Relaxed structures from a DFT study of Co(CO)2 adsorbed on Si-terminated CoSi2(111)

They can include metastable forms and reference structures, such as a clean host or a free molecule. Learned potentials proposed many of the starting structures, and made any amorphous part.

A slab (C2Co37O2Si72), relaxed in rev-vdW-DF2 with the first 54 atoms held:
113
Lattice="11.3475 0 0 -5.6737 9.8272 0 0 0 27.5" pbc="T T F"
Si 0 2.184 6
Si 3.783 2.184 6
Si 7.565 2.184 6
Si -1.891 5.46 6
Si 1.891 5.46 6
Si 5.674 5.46 6
Si -3.782 8.735 6
Si 0 8.735 6
Si 3.783 8.735 6
Co 1.891 1.092 6.772
Co 5.674 1.092 6.772
Co 9.456 1.092 6.772
Co 0 4.368 6.772
Co 3.783 4.368 6.772
Co 7.565 4.368 6.772
Co -1.891 7.643 6.772
Co 1.891 7.643 6.772
Co 5.674 7.643 6.772
Si 0 0 7.544
Si 3.783 0 7.544
Si 7.565 0 7.544
Si -1.891 3.276 7.544
Si 1.891 3.276 7.544
Si 5.674 3.276 7.544
Si -3.783 6.552 7.544
Si 0 6.552 7.544
Si 3.783 6.552 7.544
Si 1.891 1.092 9.088
Si 5.674 1.092 9.088
Si 9.456 1.092 9.088
Si 0 4.368 9.088
Si 3.783 4.368 9.088
Si 7.565 4.368 9.088
Si -1.891 7.643 9.088
Si 1.891 7.643 9.088
Si 5.674 7.643 9.088
Co 0 0 9.861
Co 3.783 0 9.861
Co 7.565 0 9.861
Co -1.891 3.276 9.861
Co 1.891 3.276 9.861
Co 5.674 3.276 9.861
Co -3.783 6.552 9.861
Co 0 6.552 9.861
Co 3.783 6.552 9.861
Si 0 2.184 10.633
Si 3.783 2.184 10.633
Si 7.565 2.184 10.633
Si -1.891 5.46 10.633
Si 1.891 5.46 10.633
Si 5.674 5.46 10.633
Si -3.782 8.735 10.633
Si 0 8.735 10.633
Si 3.783 8.735 10.633
Si -1.865 3.253 12.191
Si 1.922 3.254 12.188
Si 5.707 3.27 12.199
Si -3.756 6.532 12.18
Si 0.029 6.536 12.187
Si 3.818 6.537 12.191
Si -5.649 9.809 12.181
Si -1.865 9.807 12.188
Si 1.934 9.805 12.199
Co 0.024 2.165 12.933
Co 3.814 2.166 12.936
Co 7.592 2.165 12.944
Co -1.868 5.439 12.929
Co 1.92 5.443 12.923
Co -3.765 8.717 12.934
Co 0.029 8.723 12.934
Co 5.707 5.457 12.965
Co 3.826 8.718 12.967
Si 1.913 1.085 13.707
Si 5.696 1.079 13.73
Si 9.48 1.082 13.735
Si 0.022 4.354 13.692
Si 3.808 4.354 13.707
Si 7.591 4.351 13.732
Si -1.865 7.625 13.702
Si 1.916 7.632 13.706
Si 5.695 7.627 13.757
Si 0.027 2.179 15.233
Si 3.796 2.164 15.248
Si -1.858 5.443 15.229
Si 1.901 5.436 15.225
Si -3.786 8.705 15.182
Si 0.015 8.714 15.247
Si 7.585 2.164 15.259
Si 5.702 5.471 15.289
Si 3.833 8.712 15.292
Co 1.915 1.052 16.011
Co 3.806 4.347 16.004
Co 0.018 4.352 15.997
Co -1.892 7.643 16.004
Co 1.909 7.634 16.002
Co 5.686 1.072 16.054
Co 9.472 1.073 16.058
Co 7.581 4.347 16.052
Co 5.7 7.628 16.208
Si -1.865 3.269 16.69
Si 1.903 3.266 16.676
Si 5.68 3.257 16.695
Si 0.014 6.536 16.674
Si 3.729 6.498 16.66
Si -1.856 9.825 16.729
Si 1.895 9.808 16.701
Si -0.003 0.149 16.803
Si -3.639 6.437 16.793
Co -3.861 8.663 17.555
C 5.881 7.738 18.103
O 5.371 7.44 19.129
C -3.271 8.975 19.192
O -2.896 9.171 20.263

A slab (C2Co37O2Si72), relaxed in rev-vdW-DF2 with the first 54 atoms held:
113
Lattice="11.3475 0 0 -5.6737 9.8272 0 0 0 27.5" pbc="T T F"
Si 0 2.184 6
Si 3.783 2.184 6
Si 7.565 2.184 6
Si -1.891 5.46 6
Si 1.891 5.46 6
Si 5.674 5.46 6
Si -3.782 8.735 6
Si 0 8.735 6
Si 3.783 8.735 6
Co 1.891 1.092 6.772
Co 5.674 1.092 6.772
Co 9.456 1.092 6.772
Co 0 4.368 6.772
Co 3.783 4.368 6.772
Co 7.565 4.368 6.772
Co -1.891 7.643 6.772
Co 1.891 7.643 6.772
Co 5.674 7.643 6.772
Si 0 0 7.544
Si 3.783 0 7.544
Si 7.565 0 7.544
Si -1.891 3.276 7.544
Si 1.891 3.276 7.544
Si 5.674 3.276 7.544
Si -3.783 6.552 7.544
Si 0 6.552 7.544
Si 3.783 6.552 7.544
Si 1.891 1.092 9.088
Si 5.674 1.092 9.088
Si 9.456 1.092 9.088
Si 0 4.368 9.088
Si 3.783 4.368 9.088
Si 7.565 4.368 9.088
Si -1.891 7.643 9.088
Si 1.891 7.643 9.088
Si 5.674 7.643 9.088
Co 0 0 9.861
Co 3.783 0 9.861
Co 7.565 0 9.861
Co -1.891 3.276 9.861
Co 1.891 3.276 9.861
Co 5.674 3.276 9.861
Co -3.783 6.552 9.861
Co 0 6.552 9.861
Co 3.783 6.552 9.861
Si 0 2.184 10.633
Si 3.783 2.184 10.633
Si 7.565 2.184 10.633
Si -1.891 5.46 10.633
Si 1.891 5.46 10.633
Si 5.674 5.46 10.633
Si -3.782 8.735 10.633
Si 0 8.735 10.633
Si 3.783 8.735 10.633
Si -1.86 3.257 12.195
Si 1.921 3.254 12.191
Si 5.704 3.258 12.197
Si -3.751 6.53 12.187
Si 0.031 6.533 12.188
Si 3.817 6.537 12.191
Si -5.648 9.813 12.187
Si -1.857 9.81 12.187
Si 1.923 9.809 12.196
Co 0.026 2.164 12.945
Co 3.811 2.163 12.946
Co 7.592 2.168 12.938
Co -1.863 5.445 12.94
Co 1.921 5.442 12.932
Co 5.707 5.445 12.947
Co -3.757 8.72 12.916
Co 0.026 8.718 12.94
Co 3.813 8.723 12.946
Si 1.912 1.082 13.714
Si 5.698 1.077 13.728
Si 9.476 1.081 13.731
Si 0.026 4.352 13.705
Si 3.806 4.354 13.705
Si 7.591 4.353 13.729
Si -1.864 7.627 13.715
Si 1.917 7.629 13.705
Si 5.693 7.63 13.715
Si -1.858 5.445 15.249
Si -3.758 8.721 15.171
Si 0.028 8.713 15.249
Si 0.028 2.162 15.261
Si 3.794 2.166 15.263
Si 7.589 2.17 15.252
Si 1.916 5.445 15.25
Si 5.697 5.459 15.265
Si 3.817 8.722 15.263
Co 1.915 1.031 16.025
Co 5.699 1.084 16.043
Co 7.584 4.348 16.044
Co 0.021 4.352 16.006
Co 3.809 4.352 16.004
Co -1.901 7.648 16.033
Co 1.915 7.633 16.005
Co 5.739 7.654 16.025
Co 9.467 1.085 16.051
Si -1.871 3.274 16.703
Si 1.907 3.268 16.675
Si 5.686 3.267 16.706
Si -3.728 6.494 16.694
Si 0.019 6.54 16.693
Si 3.796 6.54 16.67
Si -1.822 9.811 16.685
Si 1.901 9.81 16.703
Si 11.303 0.033 16.763
Co -3.881 8.775 17.699
C 2.406 0.063 18.913
C 6.683 7.724 18.866
O 6.17 7.132 19.716
O 2.714 0.754 19.785

A slab (C2Co37O2Si72), relaxed in rev-vdW-DF2 with the first 54 atoms held:
113
Lattice="11.3475 0 0 -5.6737 9.8272 0 0 0 27.5" pbc="T T F"
Si 0 2.184 6
Si 3.783 2.184 6
Si 7.565 2.184 6
Si -1.891 5.46 6
Si 1.891 5.46 6
Si 5.674 5.46 6
Si -3.782 8.735 6
Si 0 8.735 6
Si 3.783 8.735 6
Co 1.891 1.092 6.772
Co 5.674 1.092 6.772
Co 9.456 1.092 6.772
Co 0 4.368 6.772
Co 3.783 4.368 6.772
Co 7.565 4.368 6.772
Co -1.891 7.643 6.772
Co 1.891 7.643 6.772
Co 5.674 7.643 6.772
Si 0 0 7.544
Si 3.783 0 7.544
Si 7.565 0 7.544
Si -1.891 3.276 7.544
Si 1.891 3.276 7.544
Si 5.674 3.276 7.544
Si -3.783 6.552 7.544
Si 0 6.552 7.544
Si 3.783 6.552 7.544
Si 1.891 1.092 9.088
Si 5.674 1.092 9.088
Si 9.456 1.092 9.088
Si 0 4.368 9.088
Si 3.783 4.368 9.088
Si 7.565 4.368 9.088
Si -1.891 7.643 9.088
Si 1.891 7.643 9.088
Si 5.674 7.643 9.088
Co 0 0 9.861
Co 3.783 0 9.861
Co 7.565 0 9.861
Co -1.891 3.276 9.861
Co 1.891 3.276 9.861
Co 5.674 3.276 9.861
Co -3.783 6.552 9.861
Co 0 6.552 9.861
Co 3.783 6.552 9.861
Si 0 2.184 10.633
Si 3.783 2.184 10.633
Si 7.565 2.184 10.633
Si -1.891 5.46 10.633
Si 1.891 5.46 10.633
Si 5.674 5.46 10.633
Si -3.782 8.735 10.633
Si 0 8.735 10.633
Si 3.783 8.735 10.633
Si -1.862 3.259 12.197
Si 1.923 3.257 12.195
Si 5.704 3.253 12.191
Si -3.748 6.537 12.191
Si 0.032 6.53 12.187
Si 3.814 6.533 12.188
Si -5.642 9.809 12.195
Si -1.866 9.812 12.187
Si 1.925 9.81 12.187
Co 0.027 2.168 12.938
Co 3.808 2.164 12.946
Co 7.594 2.163 12.946
Co -1.859 5.445 12.946
Co 1.919 5.445 12.94
Co 5.704 5.442 12.932
Co -3.752 8.723 12.946
Co 0.026 8.72 12.916
Co 3.809 8.718 12.94
Si 1.911 1.081 13.731
Si 5.695 1.082 13.715
Si 9.481 1.077 13.729
Si 0.025 4.354 13.729
Si 3.808 4.352 13.705
Si 7.588 4.354 13.705
Si -1.872 7.63 13.714
Si 1.919 7.627 13.715
Si 5.7 7.629 13.705
Si 1.924 5.446 15.249
Si 0.025 8.721 15.171
Si 3.811 8.713 15.249
Si 0.024 2.17 15.252
Si 3.81 2.161 15.262
Si 7.576 2.165 15.264
Si 5.699 5.445 15.25
Si -1.869 5.459 15.264
Si -3.749 8.722 15.262
Co 5.697 1.031 16.025
Co 9.482 1.085 16.043
Co 0.019 4.348 16.043
Co 3.803 4.352 16.005
Co 7.591 4.353 16.004
Co 1.881 7.649 16.033
Co 5.697 7.633 16.005
Co -1.827 7.653 16.025
Co 1.902 1.086 16.051
Si -1.878 3.268 16.706
Si 1.911 3.275 16.703
Si 5.69 3.268 16.673
Si -3.768 6.541 16.673
Si 0.052 6.496 16.69
Si 3.802 6.54 16.693
Si -5.663 9.81 16.703
Si 1.964 9.81 16.69
Si 3.735 0.028 16.763
Co -0.093 8.787 17.698
C 6.15 0.118 18.892
C -0.816 7.716 18.889
O -1.296 7.114 19.75
O 6.433 0.832 19.755

A slab (C2Co37O2Si72), relaxed in rev-vdW-DF2 with the first 54 atoms held:
113
Lattice="11.3475 0 0 -5.6737 9.8272 0 0 0 27.5" pbc="T T F"
Si 0 2.184 6
Si 3.783 2.184 6
Si 7.565 2.184 6
Si -1.891 5.46 6
Si 1.891 5.46 6
Si 5.674 5.46 6
Si -3.782 8.735 6
Si 0 8.735 6
Si 3.783 8.735 6
Co 1.891 1.092 6.772
Co 5.674 1.092 6.772
Co 9.456 1.092 6.772
Co 0 4.368 6.772
Co 3.783 4.368 6.772
Co 7.565 4.368 6.772
Co -1.891 7.643 6.772
Co 1.891 7.643 6.772
Co 5.674 7.643 6.772
Si 0 0 7.544
Si 3.783 0 7.544
Si 7.565 0 7.544
Si -1.891 3.276 7.544
Si 1.891 3.276 7.544
Si 5.674 3.276 7.544
Si -3.783 6.552 7.544
Si 0 6.552 7.544
Si 3.783 6.552 7.544
Si 1.891 1.092 9.088
Si 5.674 1.092 9.088
Si 9.456 1.092 9.088
Si 0 4.368 9.088
Si 3.783 4.368 9.088
Si 7.565 4.368 9.088
Si -1.891 7.643 9.088
Si 1.891 7.643 9.088
Si 5.674 7.643 9.088
Co 0 0 9.861
Co 3.783 0 9.861
Co 7.565 0 9.861
Co -1.891 3.276 9.861
Co 1.891 3.276 9.861
Co 5.674 3.276 9.861
Co -3.783 6.552 9.861
Co 0 6.552 9.861
Co 3.783 6.552 9.861
Si 0 2.184 10.633
Si 3.783 2.184 10.633
Si 7.565 2.184 10.633
Si -1.891 5.46 10.633
Si 1.891 5.46 10.633
Si 5.674 5.46 10.633
Si -3.782 8.735 10.633
Si 0 8.735 10.633
Si 3.783 8.735 10.633
Si -1.859 3.255 12.191
Si 1.924 3.257 12.196
Si 5.708 3.258 12.197
Si -3.755 6.536 12.191
Si 0.03 6.532 12.189
Si 3.811 6.53 12.188
Si -5.64 9.812 12.187
Si -1.859 9.809 12.196
Si 1.917 9.81 12.187
Co 0.032 2.165 12.945
Co 3.815 2.168 12.938
Co 7.595 2.162 12.945
Co -1.866 5.442 12.932
Co 1.918 5.444 12.942
Co 5.696 5.445 12.945
Co -3.756 8.724 12.944
Co 0.03 8.716 12.941
Co 3.808 8.719 12.916
Si 1.919 1.081 13.73
Si 5.697 1.076 13.728
Si 9.484 1.081 13.713
Si 0.019 4.353 13.706
Si 3.803 4.353 13.728
Si 7.587 4.353 13.704
Si -1.87 7.629 13.705
Si 1.909 7.625 13.718
Si 5.7 7.631 13.711
Si 3.804 8.722 15.172
Si 0.018 2.163 15.261
Si 3.809 2.171 15.252
Si 7.601 2.166 15.262
Si -1.868 5.446 15.251
Si 1.905 5.446 15.25
Si 5.697 5.46 15.263
Si -3.77 8.723 15.261
Si 0.019 8.713 15.25
Co 9.478 1.032 16.024
Co 1.926 1.087 16.048
Co 5.694 1.084 16.044
Co 3.806 4.349 16.044
Co 0.022 4.354 16.007
Co 7.58 4.353 16.002
Co -1.873 7.635 16.005
Co 1.944 7.648 16.037
Co 5.651 7.655 16.02
Si -1.877 3.27 16.675
Si 1.906 3.273 16.698
Si 5.695 3.269 16.707
Si -3.764 6.541 16.67
Si 0.011 6.542 16.693
Si 3.766 6.494 16.695
Si -1.869 9.812 16.701
Si 1.859 9.811 16.689
Si 0.084 0.033 16.758
Co 3.92 8.779 17.699
C 8.996 0.079 18.908
C 4.697 7.725 18.87
O 5.207 7.132 19.721
O 8.696 0.779 19.777
